Relaxed structures from a DFT study of the reaction O-H* + O-Sn(NMe2)3* → (O)2Sn(NMe2)2* + HNMe2 (later ligand exchange; following O-H* + Sn(NMe2)4 → O-Sn(NMe2)3* + HNMe2; the grafted Sn is bonded to one O and one OH of the surface) on hydroxylated β-Ga2O3(010), with 5.8 terminal OH and 5.8 bridging OH per nm²

They can include metastable forms and reference structures, such as a clean host or a free molecule. Learned potentials proposed many of the starting structures, and made any amorphous part.

A slab (C4Ga48H42N2O88Sn), relaxed in r2SCAN+rVV10 with the first 64 atoms held:
185
Lattice="11.595 0 0 -2.9132 11.8541 0 0 0 30" pbc="T T F"
H 0.086 2.013 6
H 5.876 2.017 6.003
H 3.481 5.823 6.08
H 9.279 5.826 6.08
H 0.776 6.104 6.14
H 6.575 6.106 6.142
H 3.143 9.469 6.338
H 8.938 9.467 6.337
O 2.661 6.245 6.366
O 8.458 6.245 6.366
O -0.102 5.953 6.536
O 5.697 5.956 6.538
O 8.56 10.249 6.75
O 2.764 10.25 6.752
O -0.211 1.915 6.909
O 5.583 1.913 6.912
H -0.789 7.461 7.334
H 5.008 7.463 7.335
H 4.661 0.448 7.402
H 10.461 0.448 7.402
H -1.98 11.414 7.382
H 3.818 11.414 7.382
H 4.384 3.201 7.571
H 10.173 3.206 7.567
Ga 0.117 4.928 8.009
Ga 5.914 4.929 8.009
Ga 2.827 6.977 7.999
Ga 8.624 6.977 8
O 1.466 0.061 8.066
O 7.262 0.062 8.067
O -1.32 7.886 8.054
O 4.476 7.888 8.054
O 1.3 11.826 8.138
O 7.098 11.827 8.137
O 1.547 3.789 8.156
O 7.344 3.789 8.156
O 4.306 3.982 8.152
O 10.102 3.982 8.155
O 1.374 8.075 8.206
O 7.172 8.075 8.206
Ga 1.709 9.922 8.244
Ga 7.506 9.922 8.244
Ga 1.116 1.959 8.26
Ga 6.912 1.959 8.261
Ga 2.921 4.041 9.534
Ga 8.717 4.042 9.535
Ga 4.236 1.048 9.644
Ga 10.034 1.049 9.644
O 2.686 2.036 9.598
O 8.483 2.036 9.598
O 0.06 5.902 9.586
O 5.857 5.903 9.587
O 2.857 5.961 9.554
O 8.654 5.961 9.554
Ga -0.03 7.827 9.558
Ga 5.768 7.827 9.558
O 0.17 9.834 9.603
O 5.967 9.835 9.604
Ga -1.381 10.825 9.586
Ga 4.416 10.825 9.586
O 2.834 9.941 9.747
O 8.632 9.941 9.747
O 0.026 1.931 9.768
O 5.823 1.93 9.769
O 4.161 3.988 11.044
O -1.286 7.883 11.043
O 4.497 7.872 11.035
O 1.55 3.847 11.127
O 7.331 3.861 11.139
O 9.941 3.98 11.053
Ga -0.034 4.827 11.063
Ga 5.763 4.871 11.109
Ga 2.898 6.977 11.099
Ga 8.697 7.015 11.063
O 1.337 8.001 11.144
O 7.123 8.014 11.131
O 4.393 11.825 11.149
O 4.277 0.038 11.184
O 10.065 0.054 11.187
Ga 1.336 1.869 11.211
Ga 7.115 1.881 11.218
Ga 1.558 9.982 11.212
Ga 7.34 9.996 11.203
O -1.395 11.81 11.154
O 2.778 2.045 12.64
Ga 3.011 4.03 12.558
Ga 8.757 4.068 12.563
O 0.051 5.886 12.568
O 2.831 5.943 12.628
O 5.829 5.915 12.629
O 8.608 5.978 12.583
Ga -0.104 7.798 12.563
Ga 5.656 7.827 12.553
O 5.892 9.812 12.629
Ga 4.346 1.039 12.735
Ga 10.132 1.094 12.714
O 0.165 1.926 12.723
O 5.95 1.922 12.746
O 8.551 2.086 12.659
O 0.111 9.778 12.652
O 2.716 9.944 12.743
O 8.515 9.939 12.723
Ga -1.459 10.789 12.693
Ga 4.324 10.822 12.7
O 4.309 3.954 14.017
O 10.045 4.019 14.013
O -1.384 7.84 14.018
O 4.362 7.903 14.014
O 1.601 3.868 14.14
Ga 0.056 4.872 14.084
Ga 8.612 6.979 14.122
O 7.071 7.99 14.129
O 10.078 0.067 14.234
Ga 1.394 1.855 14.226
Ga 7.18 1.938 14.236
O 7.378 3.952 14.207
Ga 5.821 4.983 14.234
Ga 2.848 6.878 14.234
O 1.293 7.911 14.198
Ga 1.47 9.918 14.232
Ga 7.27 10.006 14.202
O -1.432 11.797 14.243
O 4.366 11.851 14.237
O 4.292 0.003 14.259
Ga 5.575 7.911 15.442
Ga 3.105 3.948 15.455
Ga 8.944 4.021 15.528
Ga -0.265 7.823 15.532
O 5.874 9.765 15.546
O 0.025 1.966 15.638
O 2.78 2.097 15.567
O 8.553 2.17 15.614
O 0.124 5.921 15.61
O 0.069 9.677 15.585
O 2.978 5.809 15.733
O 8.622 5.929 15.663
O 5.747 6.055 15.733
O 8.548 9.902 15.727
Ga 4.218 1.002 15.819
Ga 9.997 1.058 15.801
O 5.866 1.963 15.783
O 2.773 9.872 15.792
Ga -1.382 10.78 15.794
Ga 4.409 10.83 15.775
H -0.011 2.741 16.226
H -0.336 5.435 16.338
H 9.164 6.428 16.346
H 8.012 10.311 16.446
H 6.443 1.536 16.461
H 2.213 10.345 16.464
H 5.062 3.401 16.789
O 10.286 4.045 16.859
H 3.642 8.425 16.863
O 4.239 3.863 17.028
O -1.353 7.513 17.006
O 4.482 7.972 17.048
O 7.299 0.024 17.265
O 10.197 0.015 17.262
O 1.524 11.794 17.273
Sn 4.356 5.907 17.444
H 1.678 7.277 17.408
H -1.73 8.298 17.414
O -1.204 11.509 17.428
H 7.28 4.51 17.524
H 0.925 0.144 17.704
H 0.642 11.644 17.663
H 6.426 11.749 17.696
H 9.989 4.088 17.772
H 7.385 7.154 17.782
H 3.576 11.714 17.769
C 6.805 4.595 18.529
C 1.792 7.031 18.469
N 2.686 5.902 18.615
H 6.215 3.691 18.697
N 6 5.782 18.693
C 6.826 6.978 18.722
H 0.791 6.783 18.844
H 6.219 7.86 18.926
H 2.125 7.941 19.001
H 7.62 4.593 19.264
H 7.574 6.891 19.52
C 2.872 5.538 20.009
H 3.559 4.694 20.094
H 1.91 5.233 20.441
H 3.271 6.356 20.631

A slab (C4Ga48H42N2O88Sn), relaxed in r2SCAN+rVV10 with the first 64 atoms held:
185
Lattice="11.595 0 0 -2.9132 11.8541 0 0 0 30" pbc="T T F"
H 0.086 2.013 6
H 5.876 2.017 6.003
H 3.481 5.823 6.08
H 9.279 5.826 6.08
H 0.776 6.104 6.14
H 6.575 6.106 6.142
H 3.143 9.469 6.338
H 8.938 9.467 6.337
O 2.661 6.245 6.366
O 8.458 6.245 6.366
O -0.102 5.953 6.536
O 5.697 5.956 6.538
O 8.56 10.249 6.75
O 2.764 10.25 6.752
O -0.211 1.915 6.909
O 5.583 1.913 6.912
H -0.789 7.461 7.334
H 5.008 7.463 7.335
H 4.661 0.448 7.402
H 10.461 0.448 7.402
H -1.98 11.414 7.382
H 3.818 11.414 7.382
H 4.384 3.201 7.571
H 10.173 3.206 7.567
Ga 0.117 4.928 8.009
Ga 5.914 4.929 8.009
Ga 2.827 6.977 7.999
Ga 8.624 6.977 8
O 1.466 0.061 8.066
O 7.262 0.062 8.067
O -1.32 7.886 8.054
O 4.476 7.888 8.054
O 1.3 11.826 8.138
O 7.098 11.827 8.137
O 1.547 3.789 8.156
O 7.344 3.789 8.156
O 4.306 3.982 8.152
O 10.102 3.982 8.155
O 1.374 8.075 8.206
O 7.172 8.075 8.206
Ga 1.709 9.922 8.244
Ga 7.506 9.922 8.244
Ga 1.116 1.959 8.26
Ga 6.912 1.959 8.261
Ga 2.921 4.041 9.534
Ga 8.717 4.042 9.535
Ga 4.236 1.048 9.644
Ga 10.034 1.049 9.644
O 2.686 2.036 9.598
O 8.483 2.036 9.598
O 0.06 5.902 9.586
O 5.857 5.903 9.587
O 2.857 5.961 9.554
O 8.654 5.961 9.554
Ga -0.03 7.827 9.558
Ga 5.768 7.827 9.558
O 0.17 9.834 9.603
O 5.967 9.835 9.604
Ga -1.381 10.825 9.586
Ga 4.416 10.825 9.586
O 2.834 9.941 9.747
O 8.632 9.941 9.747
O 0.026 1.931 9.768
O 5.823 1.93 9.769
O 4.162 3.988 11.043
O -1.286 7.882 11.044
O 4.497 7.873 11.035
O 1.55 3.847 11.126
O 7.331 3.862 11.139
O 9.942 3.98 11.053
Ga -0.034 4.828 11.063
Ga 5.763 4.872 11.11
Ga 2.897 6.977 11.1
Ga 8.697 7.015 11.063
O 1.336 8.001 11.145
O 7.123 8.014 11.131
O 4.394 11.825 11.148
O 4.276 0.037 11.184
O 10.065 0.055 11.187
Ga 1.336 1.868 11.21
Ga 7.115 1.881 11.218
Ga 1.557 9.981 11.212
Ga 7.34 9.996 11.203
O -1.394 11.81 11.154
O 2.779 2.043 12.64
Ga 3.01 4.03 12.556
Ga 8.757 4.069 12.561
O 0.052 5.885 12.568
O 2.833 5.943 12.628
O 5.83 5.916 12.631
O 8.609 5.979 12.584
Ga -0.105 7.797 12.566
Ga 5.655 7.828 12.552
O 5.892 9.812 12.629
Ga 4.347 1.038 12.735
Ga 10.133 1.095 12.714
O 0.166 1.926 12.724
O 5.951 1.921 12.744
O 8.551 2.087 12.658
O 0.111 9.778 12.654
O 2.715 9.944 12.743
O 8.516 9.939 12.724
Ga -1.458 10.789 12.695
Ga 4.323 10.821 12.698
O 4.316 3.951 14.011
O 10.046 4.018 14.01
O -1.381 7.837 14.025
O 4.357 7.903 14.013
O 1.606 3.866 14.135
Ga 0.059 4.867 14.082
Ga 8.613 6.98 14.124
O 7.071 7.991 14.13
O 10.081 0.071 14.236
Ga 1.398 1.856 14.225
Ga 7.179 1.936 14.234
O 7.378 3.952 14.206
Ga 5.823 4.984 14.236
Ga 2.845 6.872 14.238
O 1.292 7.909 14.202
Ga 1.47 9.918 14.234
Ga 7.272 10.01 14.201
O -1.43 11.798 14.244
O 4.368 11.851 14.233
O 4.292 0.003 14.26
Ga 3.119 3.947 15.449
Ga 5.572 7.919 15.435
Ga 8.939 4.022 15.521
Ga -0.257 7.821 15.539
O 5.873 9.771 15.542
O 0.025 1.975 15.634
O 2.783 2.099 15.57
O 8.552 2.171 15.611
O 0.115 5.911 15.613
O 0.07 9.678 15.587
O 2.975 5.802 15.734
O 8.611 5.926 15.664
O 5.739 6.062 15.731
O 8.548 9.901 15.725
Ga 4.222 1.004 15.82
Ga 9.998 1.064 15.802
O 5.872 1.959 15.78
O 2.776 9.87 15.792
Ga -1.381 10.78 15.795
Ga 4.408 10.834 15.774
H 0.015 2.733 16.243
H -0.37 5.434 16.33
H 9.152 6.422 16.349
H 8.013 10.309 16.445
H 6.448 1.533 16.459
H 2.215 10.336 16.466
H 5.088 3.421 16.843
O 10.251 4.052 16.876
H 3.664 8.411 16.884
O 4.245 3.866 17.032
O -1.356 7.507 17.006
O 4.513 7.972 17.062
O 7.304 0.026 17.263
O 10.206 0.02 17.263
O 1.52 11.798 17.276
Sn 4.406 5.904 17.449
H -1.715 8.291 17.431
O -1.213 11.515 17.428
H 7.245 7.106 17.592
H 1.522 7.32 17.594
H 0.899 0.118 17.709
H 1.362 4.676 17.703
H 0.638 11.651 17.666
H 6.437 11.751 17.699
H 9.939 4.13 17.781
H 3.583 11.718 17.772
N 6.077 5.694 18.619
C 7.021 6.797 18.617
C 1.985 7.177 18.594
C 1.911 4.789 18.66
N 2.766 5.962 18.707
H 2.488 3.879 18.828
H 2.595 8.055 18.82
H 7.972 6.475 19.065
H 6.678 7.68 19.18
H 1.158 7.16 19.311
H 1.15 4.857 19.448
H 5.082 4.423 19.968
C 5.805 5.242 19.976
H 6.731 4.865 20.429
H 5.408 6.029 20.634

A slab (C4Ga48H42N2O88Sn), relaxed in r2SCAN+rVV10 with the first 64 atoms held:
185
Lattice="11.595 0 0 -2.9132 11.8541 0 0 0 30" pbc="T T F"
H 0.086 2.013 6
H 5.876 2.017 6.003
H 3.481 5.823 6.08
H 9.279 5.826 6.08
H 0.776 6.104 6.14
H 6.575 6.106 6.142
H 3.143 9.469 6.338
H 8.938 9.467 6.337
O 2.661 6.245 6.366
O 8.458 6.245 6.366
O -0.102 5.953 6.536
O 5.697 5.956 6.538
O 8.56 10.249 6.75
O 2.764 10.25 6.752
O -0.211 1.915 6.909
O 5.583 1.913 6.912
H -0.789 7.461 7.334
H 5.008 7.463 7.335
H 4.661 0.448 7.402
H 10.461 0.448 7.402
H -1.98 11.414 7.382
H 3.818 11.414 7.382
H 4.384 3.201 7.571
H 10.173 3.206 7.567
Ga 0.117 4.928 8.009
Ga 5.914 4.929 8.009
Ga 2.827 6.977 7.999
Ga 8.624 6.977 8
O 1.466 0.061 8.066
O 7.262 0.062 8.067
O -1.32 7.886 8.054
O 4.476 7.888 8.054
O 1.3 11.826 8.138
O 7.098 11.827 8.137
O 1.547 3.789 8.156
O 7.344 3.789 8.156
O 4.306 3.982 8.152
O 10.102 3.982 8.155
O 1.374 8.075 8.206
O 7.172 8.075 8.206
Ga 1.709 9.922 8.244
Ga 7.506 9.922 8.244
Ga 1.116 1.959 8.26
Ga 6.912 1.959 8.261
Ga 2.921 4.041 9.534
Ga 8.717 4.042 9.535
Ga 4.236 1.048 9.644
Ga 10.034 1.049 9.644
O 2.686 2.036 9.598
O 8.483 2.036 9.598
O 0.06 5.902 9.586
O 5.857 5.903 9.587
O 2.857 5.961 9.554
O 8.654 5.961 9.554
Ga -0.03 7.827 9.558
Ga 5.768 7.827 9.558
O 0.17 9.834 9.603
O 5.967 9.835 9.604
Ga -1.381 10.825 9.586
Ga 4.416 10.825 9.586
O 2.834 9.941 9.747
O 8.632 9.941 9.747
O 0.026 1.931 9.768
O 5.823 1.93 9.769
O 4.162 3.994 11.049
O -1.285 7.888 11.041
O 4.499 7.866 11.04
O 1.55 3.85 11.128
O 7.332 3.863 11.136
O 9.942 3.979 11.053
Ga -0.035 4.828 11.063
Ga 5.766 4.876 11.116
Ga 2.897 6.976 11.1
Ga 8.7 7.019 11.058
O 1.338 8.003 11.144
O 7.122 8.01 11.131
O 4.393 11.824 11.149
O 4.274 0.038 11.183
O 10.066 0.053 11.187
Ga 1.336 1.87 11.211
Ga 7.114 1.88 11.215
Ga 1.558 9.983 11.212
Ga 7.339 9.994 11.204
O -1.397 11.811 11.154
O 2.777 2.051 12.642
Ga 3.012 4.033 12.561
Ga 8.753 4.07 12.56
O 0.05 5.893 12.564
O 2.828 5.947 12.632
O 5.826 5.905 12.65
O 8.611 5.981 12.575
Ga -0.103 7.805 12.562
Ga 5.659 7.819 12.558
O 5.895 9.805 12.626
Ga 4.346 1.042 12.73
Ga 10.132 1.092 12.714
O 0.163 1.927 12.722
O 5.948 1.928 12.736
O 8.552 2.086 12.656
O 0.11 9.783 12.653
O 2.715 9.943 12.744
O 8.513 9.935 12.725
Ga -1.462 10.789 12.694
Ga 4.327 10.814 12.697
O 4.293 3.961 14.043
O 10.046 4.022 14.008
O -1.386 7.846 14.014
O 4.367 7.902 14.021
O 1.589 3.874 14.143
Ga 0.049 4.885 14.082
Ga 8.613 6.978 14.113
O 7.068 7.979 14.137
O 10.081 0.068 14.236
Ga 1.385 1.854 14.227
Ga 7.185 1.931 14.224
O 7.386 3.957 14.198
Ga 2.845 6.895 14.231
O 1.288 7.921 14.198
Ga 1.47 9.93 14.236
Ga 7.269 10.005 14.203
O -1.438 11.799 14.242
O 4.378 11.846 14.226
O 4.286 0.012 14.256
Ga 5.819 4.969 14.263
Ga 5.579 7.902 15.45
Ga 3.069 3.956 15.452
Ga 8.94 4.024 15.517
Ga -0.275 7.835 15.531
O 5.876 9.764 15.535
O 0.015 1.975 15.638
O 2.765 2.096 15.57
O 8.552 2.175 15.617
O 0.113 5.93 15.611
O 0.07 9.686 15.592
O 5.873 1.977 15.702
O 2.965 5.83 15.735
O 8.613 5.931 15.655
O 8.553 9.906 15.728
Ga 4.242 1.045 15.803
Ga 9.992 1.057 15.804
O 5.714 6.034 15.771
O 2.778 9.886 15.791
Ga -1.379 10.793 15.798
Ga 4.419 10.842 15.775
H -0.039 2.761 16.212
H -0.359 5.445 16.332
H 9.151 6.438 16.337
H 8.014 10.321 16.443
H 6.428 1.699 16.455
H 2.223 10.357 16.464
O 10.277 4.058 16.857
H 3.708 8.49 16.921
O -1.385 7.525 16.992
O 4.027 3.87 17.129
O 4.531 7.995 17.072
O 4.446 0.001 17.274
O 10.206 0.011 17.263
H 1.646 7.315 17.273
O 4.436 11.828 17.297
H -1.779 8.312 17.378
O -1.216 11.531 17.43
Sn 4.285 5.939 17.459
H 0.884 0.115 17.71
H 0.65 11.69 17.655
H 6.434 11.731 17.693
H 3.512 3.477 17.844
H 6.427 3.817 17.843
H 9.976 4.112 17.768
H 7.632 5.127 17.807
H 3.589 11.743 17.758
C 6.841 4.651 18.414
C 1.731 7.212 18.359
N 2.648 6.137 18.675
H 0.725 7.001 18.741
N 5.798 5.581 18.788
H 2.039 8.189 18.776
H 7.085 7.292 18.872
H 7.318 4.239 19.314
C 6.338 6.74 19.472
H 5.542 7.44 19.734
C 2.827 6.004 20.109
H 3.586 5.253 20.332
H 6.834 6.434 20.402
H 1.884 5.695 20.578
H 3.135 6.945 20.597

A slab (C4Ga48H42N2O88Sn), relaxed in r2SCAN+rVV10 with the first 64 atoms held:
185
Lattice="11.595 0 0 -2.9132 11.8541 0 0 0 30" pbc="T T F"
H 0.086 2.013 6
H 5.876 2.017 6.003
H 3.481 5.823 6.08
H 9.279 5.826 6.08
H 0.776 6.104 6.14
H 6.575 6.106 6.142
H 3.143 9.469 6.338
H 8.938 9.467 6.337
O 2.661 6.245 6.366
O 8.458 6.245 6.366
O -0.102 5.953 6.536
O 5.697 5.956 6.538
O 8.56 10.249 6.75
O 2.764 10.25 6.752
O -0.211 1.915 6.909
O 5.583 1.913 6.912
H -0.789 7.461 7.334
H 5.008 7.463 7.335
H 4.661 0.448 7.402
H 10.461 0.448 7.402
H -1.98 11.414 7.382
H 3.818 11.414 7.382
H 4.384 3.201 7.571
H 10.173 3.206 7.567
Ga 0.117 4.928 8.009
Ga 5.914 4.929 8.009
Ga 2.827 6.977 7.999
Ga 8.624 6.977 8
O 1.466 0.061 8.066
O 7.262 0.062 8.067
O -1.32 7.886 8.054
O 4.476 7.888 8.054
O 1.3 11.826 8.138
O 7.098 11.827 8.137
O 1.547 3.789 8.156
O 7.344 3.789 8.156
O 4.306 3.982 8.152
O 10.102 3.982 8.155
O 1.374 8.075 8.206
O 7.172 8.075 8.206
Ga 1.709 9.922 8.244
Ga 7.506 9.922 8.244
Ga 1.116 1.959 8.26
Ga 6.912 1.959 8.261
Ga 2.921 4.041 9.534
Ga 8.717 4.042 9.535
Ga 4.236 1.048 9.644
Ga 10.034 1.049 9.644
O 2.686 2.036 9.598
O 8.483 2.036 9.598
O 0.06 5.902 9.586
O 5.857 5.903 9.587
O 2.857 5.961 9.554
O 8.654 5.961 9.554
Ga -0.03 7.827 9.558
Ga 5.768 7.827 9.558
O 0.17 9.834 9.603
O 5.967 9.835 9.604
Ga -1.381 10.825 9.586
Ga 4.416 10.825 9.586
O 2.834 9.941 9.747
O 8.632 9.941 9.747
O 0.026 1.931 9.768
O 5.823 1.93 9.769
O -1.285 7.888 11.042
O 4.499 7.862 11.043
O 1.549 3.853 11.127
O 7.331 3.861 11.136
O 4.159 3.998 11.051
O 9.94 3.973 11.052
Ga -0.038 4.824 11.059
Ga 5.765 4.876 11.115
Ga 2.896 6.971 11.108
Ga 8.701 7.018 11.059
O 1.337 8 11.142
O 7.123 8.009 11.133
O 4.397 11.823 11.148
O 4.274 0.04 11.181
O 10.067 0.052 11.187
Ga 1.338 1.872 11.211
Ga 7.115 1.879 11.214
Ga 1.558 9.983 11.208
Ga 7.339 9.992 11.204
O -1.397 11.812 11.154
O 2.773 2.057 12.638
Ga 3.006 4.042 12.563
Ga 8.751 4.066 12.56
O 0.046 5.888 12.558
O 8.616 5.977 12.574
Ga -0.097 7.8 12.561
Ga 5.658 7.815 12.562
O 0.11 9.783 12.649
O 5.896 9.8 12.628
Ga 4.343 1.054 12.722
Ga 10.135 1.092 12.712
O 0.163 1.932 12.722
O 5.952 1.927 12.735
O 8.552 2.081 12.659
O 5.83 5.901 12.65
O 2.832 5.956 12.652
O 2.717 9.939 12.732
O 8.515 9.935 12.724
Ga -1.461 10.791 12.694
Ga 4.327 10.812 12.696
O 4.285 3.958 14.041
O 10.044 4.015 14.008
O -1.376 7.844 14.016
O 4.389 7.892 14.046
O 1.588 3.877 14.146
Ga 0.047 4.881 14.075
Ga 8.629 6.972 14.112
O 7.086 7.975 14.136
O 4.272 0.021 14.242
O 10.081 0.069 14.234
Ga 1.383 1.855 14.229
Ga 7.191 1.916 14.223
O 7.39 3.95 14.198
O 1.286 7.913 14.192
Ga 1.462 9.937 14.218
Ga 7.275 10.009 14.202
O -1.442 11.799 14.243
O 4.38 11.835 14.233
Ga 5.816 4.952 14.255
Ga 2.853 6.904 14.265
Ga 3.066 3.961 15.458
Ga 8.938 4.019 15.518
Ga -0.253 7.832 15.529
Ga 5.629 7.894 15.45
O 5.892 9.761 15.537
O 0.006 1.971 15.638
O 2.758 2.099 15.571
O 8.54 2.169 15.634
O 0.117 5.92 15.605
O 0.07 9.688 15.591
O 5.86 1.978 15.68
O 8.621 5.929 15.658
O 2.756 9.879 15.707
O 8.555 9.909 15.732
Ga 4.231 1.035 15.793
Ga 9.984 1.048 15.806
O 2.986 5.835 15.772
O 5.721 6.013 15.765
Ga -1.377 10.792 15.8
Ga 4.397 10.791 15.764
H -0.05 2.757 16.21
H -0.368 5.438 16.32
H 9.164 6.432 16.338
H 2.222 10.245 16.444
H 8.015 10.327 16.443
H 6.397 1.795 16.468
O 10.277 4.054 16.858
O -1.353 7.517 16.996
O 4.04 3.866 17.116
O 4.681 7.959 17.112
O 10.193 0.013 17.272
O 4.457 0.061 17.302
H -1.72 8.306 17.405
O -1.213 11.536 17.431
O 4.451 11.642 17.362
Sn 4.372 5.917 17.484
H 6.605 3.871 17.624
H 0.889 0.128 17.703
H 2.068 7.884 17.68
H 0.664 11.735 17.682
H 3.56 11.712 17.736
H 6.414 11.727 17.687
H 3.691 3.337 17.841
H 9.972 4.1 17.768
H 4.897 8.579 17.815
H 7.771 5.184 17.916
H 0.982 6.512 17.992
C 6.95 4.597 18.365
C 1.777 7.137 18.425
N 5.854 5.427 18.808
N 2.931 6.373 18.856
H 7.371 4.035 19.212
H 7.042 7.157 19.242
H 1.828 4.595 19.322
H 1.336 7.672 19.277
C 6.298 6.478 19.699
C 2.556 5.306 19.76
H 5.444 7.072 20.035
H 3.442 4.749 20.076
H 6.771 6.047 20.592
H 2.085 5.719 20.661

A slab (C4Ga48H42N2O88Sn), relaxed in r2SCAN+rVV10 with the first 64 atoms held:
185
Lattice="11.595 0 0 -2.9132 11.8541 0 0 0 30" pbc="T T F"
H 0.086 2.013 6
H 5.876 2.017 6.003
H 3.481 5.823 6.08
H 9.279 5.826 6.08
H 0.776 6.104 6.14
H 6.575 6.106 6.142
H 3.143 9.469 6.338
H 8.938 9.467 6.337
O 2.661 6.245 6.366
O 8.458 6.245 6.366
O -0.102 5.953 6.536
O 5.697 5.956 6.538
O 8.56 10.249 6.75
O 2.764 10.25 6.752
O -0.211 1.915 6.909
O 5.583 1.913 6.912
H -0.789 7.461 7.334
H 5.008 7.463 7.335
H 4.661 0.448 7.402
H 10.461 0.448 7.402
H -1.98 11.414 7.382
H 3.818 11.414 7.382
H 4.384 3.201 7.571
H 10.173 3.206 7.567
Ga 0.117 4.928 8.009
Ga 5.914 4.929 8.009
Ga 2.827 6.977 7.999
Ga 8.624 6.977 8
O 1.466 0.061 8.066
O 7.262 0.062 8.067
O -1.32 7.886 8.054
O 4.476 7.888 8.054
O 1.3 11.826 8.138
O 7.098 11.827 8.137
O 1.547 3.789 8.156
O 7.344 3.789 8.156
O 4.306 3.982 8.152
O 10.102 3.982 8.155
O 1.374 8.075 8.206
O 7.172 8.075 8.206
Ga 1.709 9.922 8.244
Ga 7.506 9.922 8.244
Ga 1.116 1.959 8.26
Ga 6.912 1.959 8.261
Ga 2.921 4.041 9.534
Ga 8.717 4.042 9.535
Ga 4.236 1.048 9.644
Ga 10.034 1.049 9.644
O 2.686 2.036 9.598
O 8.483 2.036 9.598
O 0.06 5.902 9.586
O 5.857 5.903 9.587
O 2.857 5.961 9.554
O 8.654 5.961 9.554
Ga -0.03 7.827 9.558
Ga 5.768 7.827 9.558
O 0.17 9.834 9.603
O 5.967 9.835 9.604
Ga -1.381 10.825 9.586
Ga 4.416 10.825 9.586
O 2.834 9.941 9.747
O 8.632 9.941 9.747
O 0.026 1.931 9.768
O 5.823 1.93 9.769
O 4.16 3.982 11.05
O 1.551 3.853 11.122
O 7.337 3.855 11.127
O 9.939 3.977 11.051
Ga -0.038 4.826 11.059
Ga 5.767 4.852 11.078
Ga 2.892 6.986 11.099
Ga 8.719 7.009 11.076
O -1.274 7.887 11.065
O 4.507 7.865 11.05
O 1.337 8.002 11.129
O 7.132 8.007 11.143
O 4.27 0.045 11.185
O 10.071 0.041 11.183
Ga 1.335 1.867 11.206
Ga 7.118 1.872 11.214
Ga 1.551 9.978 11.207
Ga 7.351 9.986 11.214
O -1.406 11.811 11.154
O 4.402 11.818 11.154
Ga 2.991 4.044 12.548
O 0.055 5.887 12.549
O 2.765 2.064 12.638
O 8.551 2.062 12.647
Ga 8.757 4.065 12.559
O 5.844 5.891 12.597
O 2.861 5.957 12.642
O 8.623 5.987 12.606
Ga -0.09 7.804 12.623
Ga 5.688 7.808 12.553
O 0.109 9.798 12.634
Ga 4.335 1.052 12.729
Ga 10.132 1.08 12.707
O 0.149 1.939 12.709
O 5.937 1.945 12.732
O 5.899 9.791 12.657
O 2.713 9.945 12.722
O 8.513 9.923 12.748
Ga -1.464 10.783 12.694
Ga 4.322 10.805 12.701
O 10.055 3.991 14.002
O 1.548 3.909 14.13
O 7.413 3.916 14.136
O 4.241 3.982 14.075
Ga 0.005 4.941 14.089
Ga 5.84 4.871 14.122
O -1.278 7.779 14.13
O 4.467 7.831 14.065
O 1.311 7.909 14.105
O 10.051 0.057 14.233
Ga 1.359 1.857 14.211
Ga 7.183 1.908 14.215
Ga 2.871 6.956 14.219
Ga 8.7 6.979 14.163
O 7.128 7.983 14.213
Ga 1.44 9.94 14.218
Ga 7.261 10.001 14.234
O -1.47 11.82 14.22
O 4.337 11.829 14.245
O 4.296 0.036 14.269
Ga 2.925 3.988 15.433
O 2.752 2.123 15.525
Ga 8.958 4.008 15.509
Ga 5.654 7.9 15.486
O 0.019 9.75 15.511
O 0.003 1.939 15.65
O 8.525 2.17 15.623
O 5.913 5.909 15.648
O 2.789 9.741 15.609
O 5.834 9.766 15.599
O 5.838 2.087 15.692
O 0.158 5.847 15.679
O 8.663 5.887 15.684
Ga 9.961 1.045 15.795
Ga 4.229 1.066 15.796
O 3.124 5.902 15.784
Ga -0.081 7.857 15.779
O 8.517 9.968 15.793
Ga -1.391 10.832 15.792
Ga 4.306 10.785 15.78
H -0.088 2.742 16.199
H 9.259 6.461 16.335
H 2.35 9.11 16.28
H 6.385 1.769 16.435
H -0.338 5.342 16.367
H 7.98 10.424 16.485
O 10.288 3.973 16.87
H 1.846 7.082 16.854
O 1.442 7.957 16.917
O -1.545 7.526 16.957
H 9.493 8.307 17.05
Sn 4.698 5.589 17.198
O 10.089 0.033 17.29
O 3.304 4.034 17.35
O 4.263 11.798 17.286
O -1.202 11.626 17.399
O 4.405 0.519 17.503
H 7.276 7.207 17.517
N 5.184 7.644 17.487
H 0.959 0.335 17.613
H 3.353 11.801 17.64
H 3.592 3.191 17.732
H 7.609 5.142 17.654
H 6.289 11.788 17.672
H 3.548 0.142 17.773
H 9.988 3.934 17.781
H 3.238 8.396 17.926
H 7.341 3.416 17.99
C 6.535 7.756 18.102
H 6.813 8.814 18.116
H 4.579 9.547 18.183
C 4.267 8.502 18.263
C 7.205 4.439 18.382
N 5.815 4.739 18.679
H 5.228 2.721 19.117
H 6.535 7.367 19.123
H 7.809 4.525 19.296
H 4.323 8.222 19.32
C 5.23 3.734 19.552
H 4.21 3.998 19.832
H 5.817 3.683 20.477
